Relaxed structures: Cu3Sn with Zn on 1 of 10 Sn sites

The cell and atoms relaxed within their starting symmetry. The learned potential PET-MAD chose the sites of any additives.

The crystal (Cu30Sn9Zn), relaxed in r2SCAN:
{"group": "Amm2", "cell": {"a": 4.282, "b": 5.418, "c": 47.659}, "sites": [["Cu", "2a", 0, 0, 0.571], ["Cu", "2a", 0, 0, 0.6659], ["Cu", "2a", 0, 0, 0.7687], ["Cu", "2a", 0, 0, 0.8703], ["Cu", "2a", 0, 0, 0.9713], ["Cu", "2b", 0.5, 0, 0.0321], ["Cu", "2b", 0.5, 0, 0.131], ["Cu", "2b", 0.5, 0, 0.2269], ["Cu", "2b", 0.5, 0, 0.3291], ["Cu", "2b", 0.5, 0, 0.431], ["Cu", "4d", 0, 0.2362, 0.6175], ["Cu", "4d", 0, 0.2375, 0.0174], ["Cu", "4d", 0, 0.2449, 0.4159], ["Cu", "4d", 0, 0.2469, 0.3145], ["Cu", "4d", 0, 0.2494, 0.7134], ["Cu", "4e", 0.5, 0.2383, 0.9858], ["Cu", "4e", 0.5, 0.2388, 0.5871], ["Cu", "4e", 0.5, 0.2395, 0.6812], ["Cu", "4e", 0.5, 0.2467, 0.7834], ["Cu", "4e", 0.5, 0.2482, 0.8847], ["Sn", "2a", 0, 0, 0.069], ["Sn", "2a", 0, 0, 0.1648], ["Sn", "2a", 0, 0, 0.264], ["Sn", "2a", 0, 0, 0.3652], ["Sn", "2a", 0, 0, 0.4669], ["Sn", "2b", 0.5, 0, 0.5358], ["Sn", "2b", 0.5, 0, 0.7323], ["Sn", "2b", 0.5, 0, 0.8339], ["Sn", "2b", 0.5, 0, 0.9347], ["Zn", "2b", 0.5, 0, 0.6342]]}
